Relaxed structures: Pm-3n V3Sb(110) on Pm-3m Ni3Ge(110)

1 cell of V3Sb(110) on 2 of Ni3Ge(110), with [001] along [1-10]; the film is strained by +1.7% and +1.7% in the plane and −1.1% along its normal. The learned potential PET-MAD placed the film on the substrate, for up to three pairs of terminations. DFT then relaxed up to 6 Å on each side of the interface, with the rest of the substrate held and the rest of the film rigid, and the same atoms of each slab alone.

The interface (10 Ge, 30 Ni, 8 Sb and 24 V atoms), relaxed in r2SCAN+rVV10:
72
Lattice="0 4.9824 0 -7.0462 0 0 0 0 38.4" pbc="T T F"
Ni -3.523 0.003 6.749
Ni 0.001 0.003 6.749
Ge -3.523 2.494 6.731
Ge 0.001 2.494 6.731
Ni -5.285 1.26 7.856
Ni -1.762 1.26 7.856
Ni -5.285 3.729 7.857
Ni -1.762 3.729 7.857
Ge -7.045 0.001 9.15
Ge -3.522 0.001 9.15
Ni -3.523 2.493 9.16
Ni 0 2.493 9.16
Ni -5.285 1.245 10.376
Ni -1.762 1.245 10.376
Ni -5.285 3.738 10.376
Ni -1.762 3.738 10.376
Ni -3.523 0 11.622
Ni 0 0 11.622
Ge -3.523 2.491 11.622
Ge 0 2.491 11.622
Ni -5.296 1.229 12.889
Ni -1.755 1.242 12.883
Ni -5.276 3.725 12.862
Ni -1.771 3.733 12.856
Ge -0.005 0.005 14.098
Ni -3.531 2.446 14.094
Ni -7.042 2.517 14.098
Ge -3.529 4.971 14.073
Ni -1.76 3.735 15.329
Ni -1.651 1.246 15.413
Ni -5.401 1.279 15.449
Ni -5.315 3.779 15.37
Ni -3.506 0.131 16.449
Ge -3.592 2.549 16.42
Ge -0.027 2.515 16.624
Ni -7.007 4.854 16.768
Ni -2.169 3.762 17.782
Ni -1.521 1.197 18.115
Ni -4.816 3.896 18.192
Ni -4.007 1.39 18.357
V -6.124 1.109 18.646
V -0.296 3.592 19.018
V -2.752 2.535 19.945
V -2.759 4.949 19.891
V -5.537 3.698 20.55
V -0.281 1.245 20.589
Sb -4.683 1.216 21.425
Sb -1.041 3.741 21.607
V -2.029 1.236 22.318
V -3.743 3.72 22.272
V -6.341 2.465 23.221
V -6.353 4.979 23.238
V -3.733 1.244 24.049
V -1.999 3.728 24.117
Sb -1.088 1.24 24.904
Sb -4.613 3.73 24.902
V -5.5 1.239 25.74
V -0.2 3.732 25.741
V -2.852 2.486 26.616
V -2.852 4.978 26.616
V -0.188 1.24 27.503
V -5.517 3.731 27.499
Sb -4.612 1.24 28.3
Sb -1.093 3.732 28.3
V -2.036 1.242 29.186
V -3.672 3.732 29.189
V -6.378 2.486 29.97
V -6.376 4.977 29.969
V -3.752 1.242 30.86
V -1.956 3.731 30.86
Sb -1.085 1.239 31.733
Sb -4.625 3.732 31.735

The strained slab of Pm-3n V3Sb(110) alone (8 Sb and 24 V atoms), relaxed in r2SCAN+rVV10:
32
Lattice="0 4.9824 0 -7.0462 0 0 0 0 25.92" pbc="T T F"
V -5.505 1.228 6.589
V -0.409 3.712 6.589
V -2.952 0 7.449
V -2.95 2.5 7.449
V -0.249 1.253 7.921
V -5.652 3.743 7.925
Sb -4.756 1.252 9.105
Sb -1.142 3.744 9.108
V -2.113 1.252 9.867
V -3.79 3.742 9.861
V -6.471 0.007 10.782
V -6.471 2.497 10.782
V -3.776 1.252 11.618
V -2.117 3.743 11.622
Sb -1.184 1.252 12.452
Sb -4.709 3.742 12.451
V -5.596 1.251 13.288
V -0.296 3.744 13.289
V -2.948 0.007 14.164
V -2.948 2.498 14.165
V -5.613 3.743 15.047
V -0.284 1.252 15.051
Sb -4.708 1.252 15.848
Sb -1.189 3.744 15.849
V -2.131 1.254 16.734
V -3.768 3.744 16.738
V -6.472 0.007 17.518
V -6.473 2.498 17.518
V -3.848 1.254 18.408
V -2.052 3.743 18.408
Sb -1.181 1.251 19.281
Sb -4.721 3.744 19.284

The interface (10 Ge, 30 Ni, 8 Sb and 24 V atoms), relaxed in r2SCAN+rVV10:
72
Lattice="0 4.9824 0 -7.0462 0 0 0 0 38.4" pbc="T T F"
Ni -5.285 1.265 6.747
Ni -1.761 1.265 6.747
Ni -5.283 3.726 6.746
Ni -1.76 3.726 6.746
Ge -7.045 0.003 7.755
Ge -3.522 0.003 7.755
Ni -7.045 2.495 7.875
Ni -3.522 2.495 7.875
Ni -5.284 1.243 9.122
Ni -1.761 1.243 9.122
Ni -5.284 3.744 9.123
Ni -1.761 3.744 9.123
Ni -3.523 0.001 10.313
Ni 0 0.001 10.313
Ge -7.045 2.492 10.336
Ge -3.522 2.492 10.336
Ni -5.285 1.246 11.572
Ni -1.762 1.246 11.572
Ni -5.285 3.737 11.572
Ni -1.762 3.737 11.572
Ge -7.045 0 12.787
Ge -3.529 0 12.822
Ni -3.52 2.491 12.817
Ni -0.005 2.491 12.839
Ni -5.281 1.255 14.036
Ni -5.281 3.728 14.036
Ni -1.77 1.247 14.068
Ni -1.77 3.735 14.068
Ni -0.021 0 15.232
Ni -3.511 0 15.312
Ge -3.474 2.491 15.313
Ge -0.078 2.491 15.37
Ni -5.261 1.271 16.46
Ni -5.261 3.711 16.459
Ni -1.834 1.213 16.635
Ni -1.834 3.769 16.635
Ge -6.822 4.982 17.582
Ge -3.946 0 18.079
Ni -0.284 2.491 18.096
Ni -4.846 2.492 18.418
V -2.722 2.491 18.619
V -1.593 0 19.029
V -6.106 1.188 19.912
V -6.105 3.794 19.912
V -1.543 2.491 20.568
V -3.337 4.982 20.594
Sb -4.193 2.491 21.42
Sb -0.79 0 21.602
V -5.151 0 22.278
V -6.856 2.491 22.292
V -2.533 1.258 23.221
V -2.533 3.723 23.221
V -5.147 2.491 24.04
V -6.869 4.982 24.102
Sb -4.265 0 24.895
Sb -0.743 2.49 24.894
V -3.377 2.492 25.733
V -1.63 4.981 25.732
V -6.029 1.246 26.608
V -6.029 3.738 26.608
V -3.365 0 27.495
V -1.648 2.491 27.491
Sb -4.27 2.492 28.292
Sb -0.743 4.982 28.292
V -5.212 0.002 29.177
V -6.848 2.492 29.181
V -2.508 1.245 29.962
V -2.507 3.737 29.961
V -6.929 0.002 30.852
V -5.133 2.49 30.851
Sb -0.755 2.492 31.727
Sb -4.261 4.981 31.724

The interface (10 Ge, 30 Ni, 8 Sb and 24 V atoms), relaxed in r2SCAN+rVV10:
72
Lattice="0 4.9824 0 -7.0462 0 0 0 0 40.32" pbc="T T F"
Ge -3.523 2.494 7.35
Ge 0.001 2.494 7.35
Ni -3.523 0.003 7.368
Ni 0.001 0.003 7.368
Ni -5.285 1.26 8.475
Ni -1.762 1.26 8.475
Ni -5.285 3.729 8.475
Ni -1.762 3.729 8.475
Ge -7.045 0.001 9.769
Ge -3.522 0.001 9.769
Ni -3.523 2.493 9.778
Ni 0 2.493 9.778
Ni -5.285 1.245 10.994
Ni -1.762 1.245 10.994
Ni -5.285 3.738 10.994
Ni -1.762 3.738 10.994
Ni -3.523 0 12.24
Ni 0 0 12.24
Ge -3.523 2.491 12.24
Ge 0 2.491 12.24
Ni -1.762 3.714 13.442
Ni -1.749 1.228 13.516
Ni -5.298 1.257 13.481
Ni -5.285 3.758 13.504
Ge -3.514 0.014 14.727
Ge -0.016 0.011 14.705
Ni -7.038 2.523 14.746
Ni -3.527 2.472 14.707
Ni -1.834 3.824 15.881
Ni -5.26 1.183 15.974
Ni -5.202 3.727 16.023
Ni -1.757 1.355 16.073
Ni -0.015 4.874 17.121
Ge -6.932 2.403 17.166
Ge -3.631 2.437 17.177
Ni -3.399 0.096 17.5
Ni -1.777 3.295 18.202
Ni -5.473 1.258 18.591
Ni -4.969 3.757 18.676
Ni -3.367 1.874 19.518
Sb -0.115 4.57 19.556
V -0.889 2.034 20.135
V -2.892 4.375 20.07
V -5.145 0.594 21.039
V -5.229 3.03 21.011
V -2.6 1.804 21.844
V -0.96 4.251 21.968
Sb -7.015 1.784 22.713
Sb -3.518 4.29 22.762
V -6.135 4.287 23.549
V -4.401 1.807 23.556
V -1.738 0.562 24.433
V -1.735 3.052 24.427
V -6.14 1.8 25.31
V -4.395 4.295 25.309
Sb -3.506 1.803 26.146
Sb -7.03 4.293 26.145
V -0.871 1.802 26.982
V -2.618 4.295 26.983
V -5.275 0.564 27.817
V -5.276 3.042 27.818
V -2.587 1.803 28.733
V -0.884 4.293 28.764
Sb -7.004 1.801 29.52
Sb -3.548 4.295 29.5
V -4.454 1.805 30.471
V -6.107 4.293 30.594
V -1.761 0.557 31.147
V -1.762 3.05 31.145
V -6.093 1.81 32.009
V -4.241 4.295 32.061
Sb -3.446 1.804 33.03

The strained slab of Pm-3n V3Sb(110) alone (8 Sb and 24 V atoms), relaxed in r2SCAN+rVV10:
32
Lattice="0 4.9824 0 -7.0462 0 0 0 0 26.88" pbc="T T F"
Sb -6.885 4.336 6.535
V -0.561 1.845 7.508
V -2.516 4.306 7.55
V -5.269 0.641 8.423
V -5.263 3.076 8.425
V -2.543 1.868 8.975
V -0.914 4.351 9.082
Sb -0.011 1.861 10.09
Sb -3.469 4.356 10.053
V -4.405 1.863 10.836
V -6.084 4.351 10.866
V -1.741 0.61 11.755
V -1.741 3.111 11.754
V -6.134 1.858 12.604
V -4.389 4.352 12.603
Sb -3.5 1.861 13.44
Sb -7.024 4.351 13.439
V -0.865 1.86 14.277
V -2.611 4.353 14.278
V -5.269 0.622 15.112
V -5.269 3.1 15.112
V -2.581 1.86 16.027
V -0.878 4.351 16.058
Sb -6.997 1.859 16.814
Sb -3.542 4.352 16.794
V -4.447 1.863 17.765
V -6.101 4.351 17.888
V -1.755 0.615 18.442
V -1.755 3.108 18.439
V -6.087 1.868 19.303
V -4.234 4.353 19.355
Sb -3.44 1.861 20.324
